Computed properties of CaNiPt3S5O3 (Cm)

CaNiPt3S5O3 was derived from CaNiPt3O8 (R-3m; itself a constructed crystal) by replacing 62.5% of the O by S in an ordered pattern.

Structure relaxed by HSE06 in our DFT code. Relaxed separately: r2SCAN (our DFT code).

Computing times, on virtual CPUs of a shared AMD EPYC server
Method | k-points | One run
HSE06 (our DFT code) | 3×3×3 | 2.4 min on 2 CPUs
r2SCAN (our DFT code) | 5×5×5 | 3.9 min on 2 CPUs
r2SCAN+rVV10 (our DFT code) | 5×5×5 | 3.5 min on 12 CPUs
revM06 (VASP) | 3×3×3 | not given
PBEsol+DMFT (w2dynamics) | 6×6×6 | not given
One run is the wall time to compute the 13-atom cell from scratch, at fixed geometry with those k-points, plus any analysis of its bands, orbitals and charges, which differs between methods. Semilocal runs correct the energies, forces and stresses of HSE06 (our DFT code) for a coarse k-mesh, and a single run's time leaves them out. DMFT's k-points and times are for primitive cells, which can have fewer atoms, and one run covers its bands and all the iterations of its loop.

Spin-orbit coupling is left out of the properties listed below, though the crystal holds Pt. The formation energy's elemental references include the S8 molecule. The HSE06 k-mesh is coarse, which can put its gap about 0.05 eV off. Bulk CaNiPt3S5O3 was computed with parallel spins. At its relaxed geometry under PBEsol, the lower of two antiparallel starts ends about 35 meV per magnetic atom lower, so the moment, gap and stability given are not the ground state's. That test may not hold for HSE06, which finds much larger moments. A review of the runs doubts the band gap from revM06 (VASP), as the k-points may have missed a band edge, or a crossing of bands.

Monoclinic, Cm (No. 8), with a = 11.407 Å, b = 6.661 Å, c = 7.960 Å, β = 125.9°
O 2a (0.7819, 0, 0.378), 2a (0.2122, 0, 0.614), 2a (0.2633, 0, 0.338)
S 2a (0.7378, 0, 0.684), 4b (0.0029, 1/4, 0.713), 4b (0.4895, 0.253, 0.276)
Ca 2a (0.0448, 0, 0.036)
Ni 2a (0.4830, 0, 0.484)
Pt 4b (0.2477, 0.246, 0.496), 2a (0.9967, 0, 0.496)

Property | Method and value
Band gap (eV) | HSE06 gives 1.46, r2SCAN gives 0.43
Formation energy (eV/atom) | HSE06 gives −0.784, r2SCAN gives −0.796
Spin moment per atom (μB) | HSE06 gives 0.15, r2SCAN gives 0.15
Volume per atom (Å³) | HSE06 gives 18.84, r2SCAN gives 18.77

revM06 typically makes a semiconductor's gap 1.3 eV too wide. The hybrid revM06 in the program VASP disagrees on the band gap, giving 3.36 eV. Local-orbital PBEsol in the program CP2K disagrees on the band gap, giving 0.00 eV. Dynamical mean-field theory (PBEsol+DMFT in w2dynamics; U = 8.9 eV and J = 0.93 eV on Ni d; a static U of 8 eV on O p and 3 eV on S p) describes the paramagnet at 600 K. Such results depend on U and J, and a gap is typically 0.6 eV off. The paramagnet is an insulator, whose states are 24% Ni d just below the gap and 0% just above. It has a gap of about 0.6 eV and unscreened d moments of up to 1.8 μB.

At 0 K, PBEsol in our DFT code finds no imaginary vibration at the zone centre. Its HSE06 energy of mixing from CaNiPt3O8 and CaNiPt3S8 in the R-3m structure is +132 meV/atom.